Relaxed crystal structures

Ag12Zn11In12WSe36 (Cm), relaxed in r2SCAN+rVV10:
{"group": "Cm", "cell": {"a": 11.972, "b": 24.838, "c": 13.888, "beta": 115.51}, "sites": [["Ag", "2a", 0, 0, 0], ["Ag", "2a", 0.498, 0, 0.0026], ["Ag", "4b", 0.0021, 0.1676, 0.0036], ["Ag", "4b", 0.0026, 0.3319, 0.0014], ["Ag", "4b", 0.0041, 0.4159, 0.5034], ["Ag", "4b", 0.4994, 0.2488, 0.5001], ["Ag", "4b", 0.4988, 0.4161, 0.5006], ["Zn", "2a", 0.8287, 0, 0.6611], ["Zn", "4b", 0.3272, 0.25, 0.1617], ["Zn", "4b", 0.3272, 0.333, 0.6613], ["Zn", "4b", 0.3285, 0.1681, 0.6606], ["Zn", "4b", 0.328, 0.4165, 0.1624], ["Zn", "4b", 0.3287, 0.0833, 0.1605], ["In", "2a", 0.1717, 0, 0.3296], ["In", "2a", 0.6697, 0, 0.3316], ["In", "4b", 0.1671, 0.1664, 0.3308], ["In", "4b", 0.1682, 0.0844, 0.8344], ["In", "4b", 0.1687, 0.2501, 0.8323], ["In", "4b", 0.1698, 0.3336, 0.3331], ["In", "4b", 0.1731, 0.416, 0.8352], ["W", "2a", 0.3301, 0, 0.6665], ["Se", "2a", 0.03, 0, 0.822], ["Se", "2a", 0.2193, 0, 0.1631], ["Se", "2a", 0.3709, 0, 0.5134], ["Se", "2a", 0.5266, 0, 0.8218], ["Se", "2a", 0.7172, 0, 0.1656], ["Se", "2a", 0.8681, 0, 0.5052], ["Se", "4b", 0.0275, 0.1677, 0.8232], ["Se", "4b", 0.0293, 0.083, 0.323], ["Se", "4b", 0.0289, 0.3334, 0.8217], ["Se", "4b", 0.0294, 0.4171, 0.3236], ["Se", "4b", 0.0297, 0.2503, 0.3222], ["Se", "4b", 0.2167, 0.2499, 0.6664], ["Se", "4b", 0.2187, 0.0827, 0.6663], ["Se", "4b", 0.2186, 0.3333, 0.1682], ["Se", "4b", 0.2198, 0.1664, 0.168], ["Se", "4b", 0.2205, 0.4167, 0.6685], ["Se", "4b", 0.3662, 0.1657, 0.5042], ["Se", "4b", 0.3665, 0.25, 0.0058], ["Se", "4b", 0.3688, 0.3326, 0.5065], ["Se", "4b", 0.3698, 0.0846, 0.0058], ["Se", "4b", 0.3713, 0.4163, 0.0087]]}

Ag12Zn12In11RuSe36 (Cm), relaxed in r2SCAN+rVV10:
{"group": "Cm", "cell": {"a": 11.88, "b": 24.876, "c": 13.789, "beta": 115.5}, "sites": [["Ag", "2a", 0, 0, 0], ["Ag", "2a", 0.4954, 0, 0.9877], ["Ag", "4b", 0.0037, 0.4171, 0.5063], ["Ag", "4b", 0.0054, 0.2502, 0.4956], ["Ag", "4b", 0.006, 0.3335, 0.9961], ["Ag", "4b", 0.0069, 0.1633, 0.9934], ["Ag", "4b", 0.0135, 0.078, 0.4974], ["Zn", "2a", 0.1862, 0, 0.344], ["Zn", "2a", 0.6771, 0, 0.3377], ["Zn", "4b", 0.1724, 0.4166, 0.8355], ["Zn", "4b", 0.1765, 0.2502, 0.8375], ["Zn", "4b", 0.1769, 0.1669, 0.336], ["Zn", "4b", 0.1784, 0.3343, 0.339], ["Zn", "4b", 0.1822, 0.0826, 0.8333], ["In", "2a", 0.8346, 0, 0.6665], ["In", "4b", 0.3333, 0.1687, 0.6642], ["In", "4b", 0.336, 0.3345, 0.6667], ["In", "4b", 0.3366, 0.0831, 0.1654], ["In", "4b", 0.3365, 0.2501, 0.1663], ["In", "4b", 0.3373, 0.4168, 0.1681], ["Ru", "2a", 0.3528, 0, 0.6726], ["Se", "2a", 0.1662, 0, 0.5122], ["Se", "2a", 0.2883, 0, 0.814], ["Se", "2a", 0.477, 0, 0.1729], ["Se", "2a", 0.6337, 0, 0.4929], ["Se", "2a", 0.7828, 0, 0.831], ["Se", "2a", 0.9805, 0, 0.1837], ["Se", "4b", 0.1332, 0.1658, 0.4903], ["Se", "4b", 0.1355, 0.249, 0.9932], ["Se", "4b", 0.1348, 0.3346, 0.4938], ["Se", "4b", 0.1372, 0.4175, 0.9947], ["Se", "4b", 0.1395, 0.0803, 0.9891], ["Se", "4b", 0.284, 0.3341, 0.8311], ["Se", "4b", 0.2852, 0.2505, 0.3311], ["Se", "4b", 0.2862, 0.1675, 0.8311], ["Se", "4b", 0.2888, 0.0839, 0.3319], ["Se", "4b", 0.2907, 0.4174, 0.3355], ["Se", "4b", 0.4644, 0.0824, 0.6788], ["Se", "4b", 0.4748, 0.2514, 0.6748], ["Se", "4b", 0.4752, 0.3336, 0.173], ["Se", "4b", 0.4764, 0.1665, 0.1762], ["Se", "4b", 0.4757, 0.4175, 0.6745]]}

Ag12Zn11In12OsSe36 (Cm), relaxed in r2SCAN+rVV10:
{"group": "Cm", "cell": {"a": 11.88, "b": 24.898, "c": 13.856, "beta": 115.18}, "sites": [["Ag", "2a", 0, 0, 0], ["Ag", "2a", 0.4865, 0, 0.9867], ["Ag", "4b", 0.487, 0.4176, 0.4932], ["Ag", "4b", 0.4891, 0.3317, 0.9917], ["Ag", "4b", 0.4921, 0.2509, 0.4888], ["Ag", "4b", 0.4933, 0.0807, 0.4907], ["Ag", "4b", 0.4933, 0.1645, 0.9908], ["Zn", "2a", 0.3236, 0, 0.6521], ["Zn", "4b", 0.3195, 0.3288, 0.6488], ["Zn", "4b", 0.3231, 0.0834, 0.1508], ["Zn", "4b", 0.3229, 0.4164, 0.1504], ["Zn", "4b", 0.3237, 0.2495, 0.1508], ["Zn", "4b", 0.3251, 0.1652, 0.6516], ["In", "2a", 0.1527, 0, 0.3236], ["In", "2a", 0.6483, 0, 0.3189], ["In", "4b", 0.15, 0.0845, 0.8223], ["In", "4b", 0.1527, 0.166, 0.3232], ["In", "4b", 0.1525, 0.2498, 0.8222], ["In", "4b", 0.1526, 0.3333, 0.321], ["In", "4b", 0.1583, 0.4181, 0.8198], ["Os", "2a", 0.8383, 0, 0.6578], ["Se", "2a", 0.1268, 0, 0.4972], ["Se", "2a", 0.2766, 0, 0.8105], ["Se", "2a", 0.4353, 0, 0.1531], ["Se", "2a", 0.6392, 0, 0.5009], ["Se", "2a", 0.8003, 0, 0.8128], ["Se", "2a", 0.9386, 0, 0.1592], ["Se", "4b", 0.1249, 0.3338, 0.4937], ["Se", "4b", 0.1266, 0.0849, 0.997], ["Se", "4b", 0.1275, 0.1649, 0.4973], ["Se", "4b", 0.1275, 0.2508, 0.9959], ["Se", "4b", 0.1298, 0.4183, 0.9927], ["Se", "4b", 0.2822, 0.2495, 0.3123], ["Se", "4b", 0.2821, 0.4168, 0.3116], ["Se", "4b", 0.2841, 0.0829, 0.3134], ["Se", "4b", 0.2842, 0.1668, 0.813], ["Se", "4b", 0.2836, 0.3324, 0.8117], ["Se", "4b", 0.4331, 0.4136, 0.6577], ["Se", "4b", 0.4388, 0.1664, 0.1561], ["Se", "4b", 0.4385, 0.3331, 0.1584], ["Se", "4b", 0.4397, 0.2481, 0.6554], ["Se", "4b", 0.441, 0.0822, 0.6573]]}

AgZnInSe3 (Cm), relaxed in r2SCANh:
{"group": "Cm", "cell": {"a": 13.916, "b": 4.149, "c": 6.014, "beta": 115.58}, "sites": [["Ag", "2a", 0, 0, 0], ["Zn", "2a", 0.3406, 0, 0.3456], ["In", "2a", 0.6698, 0, 0.6624], ["Se", "2a", 0.1797, 0, 0.9394], ["Se", "2a", 0.4968, 0, 0.2684], ["Se", "2a", 0.8336, 0, 0.5628]]}

Ag12Zn12In11NbSe36 (Cm), relaxed in r2SCAN+rVV10:
{"group": "Cm", "cell": {"a": 11.959, "b": 24.791, "c": 13.841, "beta": 115.55}, "sites": [["Ag", "2a", 0, 0, 0], ["Ag", "2a", 0.4991, 0, 0.9922], ["Ag", "4b", 0.0001, 0.2502, 0.5012], ["Ag", "4b", 0.001, 0.1671, 0.0017], ["Ag", "4b", 0.0008, 0.3337, 0.001], ["Ag", "4b", 0.0059, 0.0828, 0.5055], ["Ag", "4b", 0.4993, 0.0814, 0.5035], ["Zn", "2a", 0.1656, 0, 0.3381], ["Zn", "2a", 0.6678, 0, 0.3405], ["Zn", "4b", 0.1676, 0.0836, 0.8423], ["Zn", "4b", 0.1681, 0.1665, 0.3418], ["Zn", "4b", 0.1687, 0.2501, 0.8419], ["Zn", "4b", 0.1686, 0.3337, 0.3428], ["Zn", "4b", 0.1692, 0.4163, 0.8426], ["In", "2a", 0.839, 0, 0.6696], ["In", "4b", 0.3384, 0.1667, 0.6708], ["In", "4b", 0.338, 0.4168, 0.1709], ["In", "4b", 0.3394, 0.2501, 0.1715], ["In", "4b", 0.3395, 0.3334, 0.6704], ["In", "4b", 0.3399, 0.0834, 0.1713], ["Nb", "2a", 0.3375, 0, 0.6714], ["Se", "2a", 0.0529, 0, 0.8349], ["Se", "2a", 0.2086, 0, 0.1791], ["Se", "2a", 0.3575, 0, 0.5001], ["Se", "2a", 0.5512, 0, 0.8274], ["Se", "2a", 0.7049, 0, 0.1768], ["Se", "2a", 0.8642, 0, 0.4959], ["Se", "4b", 0.0525, 0.0833, 0.3358], ["Se", "4b", 0.0533, 0.1669, 0.8359], ["Se", "4b", 0.0535, 0.3332, 0.8356], ["Se", "4b", 0.053, 0.417, 0.3377], ["Se", "4b", 0.054, 0.2501, 0.3362], ["Se", "4b", 0.2092, 0.1666, 0.1805], ["Se", "4b", 0.2088, 0.2503, 0.6801], ["Se", "4b", 0.2085, 0.3334, 0.1808], ["Se", "4b", 0.2097, 0.4167, 0.6806], ["Se", "4b", 0.2136, 0.0817, 0.6833], ["Se", "4b", 0.3643, 0.0829, 0.9974], ["Se", "4b", 0.3642, 0.1662, 0.4971], ["Se", "4b", 0.3642, 0.2497, 0.9977], ["Se", "4b", 0.3647, 0.4165, 0.9979], ["Se", "4b", 0.3657, 0.334, 0.4973]]}

Ag12Zn12PdIn11Se36 (Cm), relaxed in r2SCAN+rVV10:
{"group": "Cm", "cell": {"a": 11.945, "b": 24.741, "c": 13.822, "beta": 115.59}, "sites": [["Ag", "2a", 0, 0, 0], ["Ag", "2a", 0.4927, 0, 0.9915], ["Ag", "4b", 0.0013, 0.3343, 0.9977], ["Ag", "4b", 0.0034, 0.1662, 0.9985], ["Ag", "4b", 0.0032, 0.2482, 0.499], ["Ag", "4b", 0.0042, 0.4155, 0.5055], ["Ag", "4b", 0.0063, 0.0796, 0.4978], ["Zn", "2a", 0.1771, 0, 0.3433], ["Zn", "2a", 0.6731, 0, 0.3388], ["Zn", "4b", 0.1708, 0.4165, 0.8363], ["Zn", "4b", 0.1754, 0.1662, 0.3393], ["Zn", "4b", 0.1746, 0.2499, 0.8387], ["Zn", "4b", 0.1748, 0.3337, 0.3397], ["Zn", "4b", 0.1775, 0.0816, 0.8377], ["Pd", "2a", 0.3411, 0, 0.6704], ["In", "2a", 0.8318, 0, 0.668], ["In", "4b", 0.3324, 0.083, 0.1679], ["In", "4b", 0.3334, 0.25, 0.1684], ["In", "4b", 0.333, 0.4168, 0.1682], ["In", "4b", 0.3337, 0.3336, 0.6694], ["In", "4b", 0.3358, 0.1653, 0.6694], ["Se", "2a", 0.1497, 0, 0.5058], ["Se", "2a", 0.283, 0, 0.8232], ["Se", "2a", 0.4729, 0, 0.1754], ["Se", "2a", 0.6315, 0, 0.494], ["Se", "2a", 0.7826, 0, 0.8331], ["Se", "2a", 0.9751, 0, 0.181], ["Se", "4b", 0.1341, 0.2504, 0.9948], ["Se", "4b", 0.1336, 0.3325, 0.4954], ["Se", "4b", 0.1343, 0.4177, 0.9948], ["Se", "4b", 0.1347, 0.0826, 0.9931], ["Se", "4b", 0.1346, 0.1649, 0.495], ["Se", "4b", 0.2827, 0.1665, 0.8328], ["Se", "4b", 0.2838, 0.2501, 0.3337], ["Se", "4b", 0.2838, 0.3335, 0.8341], ["Se", "4b", 0.2854, 0.4171, 0.3349], ["Se", "4b", 0.2864, 0.0832, 0.3351], ["Se", "4b", 0.4692, 0.0816, 0.6788], ["Se", "4b", 0.4721, 0.2502, 0.6773], ["Se", "4b", 0.4725, 0.417, 0.6765], ["Se", "4b", 0.473, 0.1664, 0.1779], ["Se", "4b", 0.4732, 0.3335, 0.1776]]}

Ag12Zn12In11IrSe36 (P1), relaxed in r2SCAN+rVV10:
{"group": "P1", "cell": {"a": 13.793, "b": 13.714, "c": 11.991, "alpha": 115.8, "beta": 115.83, "gamma": 78.32}, "sites": [["Ag", "1a", 0.001, 0, 0.5032], ["Ag", "1a", 0.4887, 0.1684, 0.5718], ["Ag", "1a", -0.012, 0.3347, 0.6581], ["Ag", "1a", 0.4837, 0.5063, 0.7396], ["Ag", "1a", -0.0169, 0.661, 0.8225], ["Ag", "1a", 0.4723, 0.8384, 0.9099], ["Ag", "1a", -0.01, -0.0147, -0.0269], ["Ag", "1a", 0.4887, 0.1682, 0.0711], ["Ag", "1a", -0.013, 0.3251, 0.1512], ["Ag", "1a", 0.4823, 0.5077, 0.2389], ["Ag", "1a", -0.0152, 0.6633, 0.314], ["Ag", "1a", 0.4956, 0.8338, 0.4145], ["Zn", "1a", 0.3273, 0.0081, 0.1622], ["Zn", "1a", 0.8304, 0.166, 0.2425], ["Zn", "1a", 0.3266, 0.3394, 0.3272], ["Zn", "1a", 0.8241, 0.5008, 0.4051], ["Zn", "1a", 0.3207, 0.6758, 0.4938], ["Zn", "1a", 0.8385, 0.8302, 0.5758], ["Zn", "1a", 0.3325, 0.0052, 0.6582], ["Zn", "1a", 0.83, 0.1666, 0.7409], ["Zn", "1a", 0.3267, 0.3406, 0.8253], ["Zn", "1a", 0.8256, 0.5002, 0.9067], ["Zn", "1a", 0.3209, 0.6755, -0.0125], ["Zn", "1a", 0.8259, 0.8362, 0.0751], ["Ir", "1a", 0.1597, 0.8378, 0.743], ["In", "1a", 0.6615, 0.0025, 0.8308], ["In", "1a", 0.1616, 0.1654, 0.9105], ["In", "1a", 0.6564, 0.3352, -0.0046], ["In", "1a", 0.1562, 0.5032, 0.0801], ["In", "1a", 0.6537, 0.6701, 0.1591], ["In", "1a", 0.1554, 0.8403, 0.2473], ["In", "1a", 0.6596, 0.0012, 0.3314], ["In", "1a", 0.1571, 0.1743, 0.4159], ["In", "1a", 0.6563, 0.3353, 0.494], ["In", "1a", 0.1528, 0.5131, 0.5779], ["In", "1a", 0.6531, 0.6695, 0.6617], ["Se", "1a", 0.1787, -0.0062, 0.7059], ["Se", "1a", 0.4845, 0.0002, 0.354], ["Se", "1a", 0.3028, 0.8446, 0.954], ["Se", "1a", 0.6677, 0.169, 0.7821], ["Se", "1a", 0.9851, 0.1658, 0.4408], ["Se", "1a", 0.8287, 0.0006, 0.043], ["Se", "1a", 0.167, 0.3364, 0.8671], ["Se", "1a", 0.4832, 0.3379, 0.5225], ["Se", "1a", 0.3249, 0.1735, 0.1309], ["Se", "1a", 0.6637, 0.502, 0.947], ["Se", "1a", 0.9805, 0.5001, 0.6003], ["Se", "1a", 0.8219, 0.3331, 0.2094], ["Se", "1a", 0.1635, 0.6714, 0.0343], ["Se", "1a", 0.4787, 0.6751, 0.6893], ["Se", "1a", 0.3198, 0.5077, 0.2981], ["Se", "1a", 0.6609, 0.8373, 0.1108], ["Se", "1a", 1.0022, 0.8191, 0.7647], ["Se", "1a", 0.8202, 0.6661, 0.3713], ["Se", "1a", 0.1647, 0.0075, 0.201], ["Se", "1a", 0.4873, 0.0004, 0.8538], ["Se", "1a", 0.3237, 0.8387, 0.4591], ["Se", "1a", 0.6677, 0.1674, 0.282], ["Se", "1a", 0.9868, 0.1604, 0.9333], ["Se", "1a", 0.8273, -0.0012, 0.5443], ["Se", "1a", 0.165, 0.341, 0.3682], ["Se", "1a", 0.4822, 0.3386, 0.0219], ["Se", "1a", 0.3238, 0.1733, 0.629], ["Se", "1a", 0.6624, 0.5034, 0.4471], ["Se", "1a", 0.9818, 0.495, 0.1001], ["Se", "1a", 0.8214, 0.3341, 0.7088], ["Se", "1a", 0.1576, 0.6845, 0.5365], ["Se", "1a", 0.4784, 0.6737, 0.1831], ["Se", "1a", 0.3174, 0.508, 0.7921], ["Se", "1a", 0.6763, 0.8349, 0.6203], ["Se", "1a", 0.9819, 0.8365, 0.2721], ["Se", "1a", 0.8183, 0.6683, 0.8768]]}

Ag12Zn11In12HfSe36 (P1), relaxed in r2SCAN+rVV10:
{"group": "P1", "cell": {"a": 13.91, "b": 13.73, "c": 11.935, "alpha": 115.42, "beta": 114.97, "gamma": 80.06}, "sites": [["Ag", "1a", 0.001, 0, 0.5032], ["Ag", "1a", 0.4965, 0.1916, 0.627], ["Ag", "1a", -0.0135, 0.3417, 0.6848], ["Ag", "1a", 0.4977, 0.508, 0.7691], ["Ag", "1a", -0.0024, 0.653, 0.8518], ["Ag", "1a", 0.5042, 0.8406, 0.9426], ["Ag", "1a", -0.0283, 0.0014, -0.0211], ["Ag", "1a", 0.5108, 0.1717, 0.1177], ["Ag", "1a", -0.01, 0.3457, 0.1989], ["Ag", "1a", 0.4974, 0.5061, 0.2666], ["Ag", "1a", -0.0084, 0.6645, 0.3548], ["Ag", "1a", 0.5188, 0.8604, 0.4248], ["Hf", "1a", 0.2912, 1.0133, 0.1612], ["Zn", "1a", 0.8222, 0.164, 0.2675], ["Zn", "1a", 0.3362, 0.3465, 0.3593], ["Zn", "1a", 0.831, 0.5038, 0.4297], ["Zn", "1a", 0.3395, 0.6779, 0.5176], ["Zn", "1a", 0.8422, 0.8418, 0.6104], ["Zn", "1a", 0.3371, 0.0015, 0.6821], ["Zn", "1a", 0.8397, 0.1663, 0.7696], ["Zn", "1a", 0.3338, 0.3391, 0.8537], ["Zn", "1a", 0.8324, 0.5013, 0.9319], ["Zn", "1a", 0.338, 0.665, 0.0212], ["Zn", "1a", 0.8336, 0.8328, 0.096], ["In", "1a", 0.1607, 0.8354, 0.7646], ["In", "1a", 0.6603, -0.0013, 0.8544], ["In", "1a", 0.1532, 0.1738, 0.9222], ["In", "1a", 0.6614, 0.3322, 0.0196], ["In", "1a", 0.1619, 0.504, 0.1083], ["In", "1a", 0.6662, 0.6706, 0.1833], ["In", "1a", 0.1654, 0.8333, 0.278], ["In", "1a", 0.653, -0.0273, 0.3873], ["In", "1a", 0.1577, 0.1763, 0.4442], ["In", "1a", 0.6655, 0.3267, 0.513], ["In", "1a", 0.1657, 0.5064, 0.6067], ["In", "1a", 0.6634, 0.6674, 0.685], ["Se", "1a", 0.1744, 0.0028, 0.7214], ["Se", "1a", 0.4253, 0.0346, 0.3742], ["Se", "1a", 0.3274, 0.8355, 0.9838], ["Se", "1a", 0.6748, 0.1656, 0.8073], ["Se", "1a", 0.9834, 0.1753, 0.4645], ["Se", "1a", 0.8255, 0.0024, 0.0664], ["Se", "1a", 0.1688, 0.3442, 0.8878], ["Se", "1a", 0.492, 0.3416, 0.547], ["Se", "1a", 0.3212, 0.1849, 0.1434], ["Se", "1a", 0.6723, 0.4992, 0.9733], ["Se", "1a", 0.9894, 0.5017, 0.6214], ["Se", "1a", 0.8215, 0.3323, 0.2351], ["Se", "1a", 0.1761, 0.6705, 0.0615], ["Se", "1a", 0.4897, 0.6753, 0.7141], ["Se", "1a", 0.3296, 0.5086, 0.3195], ["Se", "1a", 0.6785, 0.8375, 0.1438], ["Se", "1a", 0.9946, 0.822, 0.7967], ["Se", "1a", 0.8243, 0.6725, 0.4038], ["Se", "1a", 0.1312, 0.0044, 0.2127], ["Se", "1a", 0.4869, 0.008, 0.8829], ["Se", "1a", 0.3404, 0.842, 0.4821], ["Se", "1a", 0.6724, 0.1486, 0.3172], ["Se", "1a", 0.9921, 0.1827, 0.9751], ["Se", "1a", 0.8536, 0.0047, 0.5863], ["Se", "1a", 0.1743, 0.3394, 0.3931], ["Se", "1a", 0.4875, 0.3353, 0.0468], ["Se", "1a", 0.3224, 0.1728, 0.654], ["Se", "1a", 0.6724, 0.4995, 0.4728], ["Se", "1a", 0.9873, 0.5037, 0.1291], ["Se", "1a", 0.824, 0.3348, 0.7354], ["Se", "1a", 0.1769, 0.6717, 0.5556], ["Se", "1a", 0.4937, 0.6755, 0.2167], ["Se", "1a", 0.3302, 0.5048, 0.8187], ["Se", "1a", 0.6749, 0.837, 0.6409], ["Se", "1a", 0.989, 0.8274, 0.2908], ["Se", "1a", 0.8275, 0.6663, 0.8973]]}

Ag12Zn11AuIn12Se36 (Cm), relaxed in r2SCAN+rVV10:
{"group": "Cm", "cell": {"a": 12.014, "b": 24.711, "c": 13.884, "beta": 115.6}, "sites": [["Ag", "2a", 0, 0, 0], ["Ag", "2a", 0.4857, 0, 0.9973], ["Ag", "4b", 0.0011, 0.1691, 0.0112], ["Ag", "4b", 0.0007, 0.2485, 0.5092], ["Ag", "4b", 0.0028, 0.4154, 0.5072], ["Ag", "4b", 0.4969, 0.4139, 0.5096], ["Ag", "4b", 0.4978, 0.1652, 0.0066], ["Zn", "2a", 0.8304, 0, 0.6658], ["Zn", "4b", 0.33, 0.4173, 0.1661], ["Zn", "4b", 0.3307, 0.0829, 0.168], ["Zn", "4b", 0.3323, 0.2499, 0.1681], ["Zn", "4b", 0.3319, 0.334, 0.6692], ["Zn", "4b", 0.3345, 0.1676, 0.6703], ["Au", "2a", 0.3361, 0, 0.6266], ["In", "2a", 0.1533, 0, 0.3309], ["In", "2a", 0.6588, 0, 0.3358], ["In", "4b", 0.1604, 0.3329, 0.3366], ["In", "4b", 0.1618, 0.1659, 0.3382], ["In", "4b", 0.1618, 0.2493, 0.8387], ["In", "4b", 0.1632, 0.0804, 0.8411], ["In", "4b", 0.163, 0.4156, 0.8398], ["Se", "2a", 0.1163, 0, 0.498], ["Se", "2a", 0.2859, 0, 0.8183], ["Se", "2a", 0.4457, 0, 0.1709], ["Se", "2a", 0.6348, 0, 0.5098], ["Se", "2a", 0.7885, 0, 0.8262], ["Se", "2a", 0.9426, 0, 0.1641], ["Se", "4b", 0.1344, 0.4181, 0.0117], ["Se", "4b", 0.1351, 0.085, 0.0134], ["Se", "4b", 0.1372, 0.2518, 0.0126], ["Se", "4b", 0.1375, 0.3317, 0.5112], ["Se", "4b", 0.139, 0.166, 0.5132], ["Se", "4b", 0.2896, 0.1657, 0.8289], ["Se", "4b", 0.2901, 0.4166, 0.3279], ["Se", "4b", 0.2915, 0.0825, 0.3298], ["Se", "4b", 0.2921, 0.2496, 0.3295], ["Se", "4b", 0.2948, 0.3321, 0.8316], ["Se", "4b", 0.4462, 0.1665, 0.173], ["Se", "4b", 0.4468, 0.3336, 0.1752], ["Se", "4b", 0.4472, 0.4168, 0.6755], ["Se", "4b", 0.4478, 0.2511, 0.6739], ["Se", "4b", 0.455, 0.0882, 0.6732]]}
